Relaxed crystal structures

BaSr4Ti5O15 (P4/mmm), relaxed in HSE06:
{"group": "P4/mmm", "cell": {"a": 3.912, "c": 19.558}, "sites": [["Ba", "1a", 0, 0, 0], ["Sr", "2g", 0, 0, 0.2022], ["Sr", "2g", 0, 0, 0.4007], ["Ti", "1d", 0.5, 0.5, 0.5], ["Ti", "2h", 0.5, 0.5, 0.1031], ["Ti", "2h", 0.5, 0.5, 0.3014], ["O", "1c", 0.5, 0.5, 0], ["O", "2e", 0, 0.5, 0.5], ["O", "2h", 0.5, 0.5, 0.2021], ["O", "2h", 0.5, 0.5, 0.4007], ["O", "4i", 0, 0.5, 0.1043], ["O", "4i", 0, 0.5, 0.3015]]}

Cs2Ti4O9 (C2/m), relaxed in HSE06:
{"group": "C2/m", "cell": {"a": 20.819, "b": 3.812, "c": 12.04, "beta": 108.6}, "sites": [["Cs", "4i", 0.0136, 0, 0.3403], ["Cs", "4i", 0.089, 0, 0.0764], ["Ti", "4i", 0.2529, 0, 0.8338], ["Ti", "4i", 0.2915, 0, 0.6043], ["Ti", "4i", 0.3284, 0, 0.38], ["Ti", "4i", 0.3631, 0, 0.1468], ["O", "4i", 0.1617, 0, 0.8515], ["O", "4i", 0.1978, 0, 0.6379], ["O", "4i", 0.2325, 0, 0.4212], ["O", "4i", 0.2665, 0, 0.2011], ["O", "4i", 0.3095, 0, 0.9759], ["O", "4i", 0.3263, 0, 0.7595], ["O", "4i", 0.3633, 0, 0.5441], ["O", "4i", 0.398, 0, 0.3275], ["O", "4i", 0.4423, 0, 0.1339]]}

NaAl5Ti2O12 (Pbam), relaxed in HSE06:
{"group": "Pbam", "cell": {"a": 9.057, "b": 15.347, "c": 2.912}, "sites": [["Na", "2a", 0, 0, 0], ["Al", "2d", 0, 0.5, 0.5], ["Al", "4g", 0.1889, 0.3536, 0], ["Al", "4h", 0.0125, 0.8011, 0.5], ["Ti", "4g", 0.2315, 0.6434, 0], ["O", "4g", 0.1072, 0.5513, 0], ["O", "4g", 0.1067, 0.2473, 0], ["O", "4g", 0.116, 0.852, 0], ["O", "4h", 0.1402, 0.7049, 0.5], ["O", "4h", 0.1334, 0.4063, 0.5], ["O", "4h", 0.1331, 0.106, 0.5]]}
